Relaxed surfaces of MgHg3Se4 (P-43m)

Miller indices refer to the conventional cell with roughly a = 6.1 Å. A slab's termination, or an adsorbate's site, needn't be the most stable one. Unless it was free, the lattice is the bulk crystal's, which may come from another functional.

A (100) slab (12 Hg, 4 Mg and 16 Se atoms), relaxed in r2SCAN+rVV10 with the first 10 atoms held:
32
Lattice="6.0892 0 0 0 6.0892 0 0 0 38.6767" pbc="T T F"
Mg 0 0 16.294
Hg 3.045 3.045 16.294
Se 1.482 1.482 17.776
Se 4.607 4.607 17.776
Hg 3.045 0 19.338
Hg 0 3.045 19.338
Se 4.607 1.482 20.901
Se 1.482 4.607 20.901
Mg 0 0 22.383
Hg 3.045 3.045 22.383
Hg 3.045 0 8.497
Se 4.828 1.676 8.645
Se 1.261 4.413 8.645
Mg 0 0 10.21
Hg 3.045 3.045 10.168
Se 1.542 1.437 11.697
Se 4.547 4.652 11.697
Hg 0 3.045 13.107
Hg 3.045 0 13.399
Se 4.653 1.53 14.809
Se 1.437 4.56 14.809
Se 1.53 1.437 23.867
Se 4.56 4.653 23.867
Hg 0 3.045 25.278
Hg 3.045 0 25.57
Se 4.652 1.542 26.98
Se 1.437 4.547 26.98
Mg 0 0 28.467
Hg 3.045 3.045 28.509
Se 1.676 1.261 30.031
Se 4.413 4.828 30.031
Hg 0 3.045 30.18
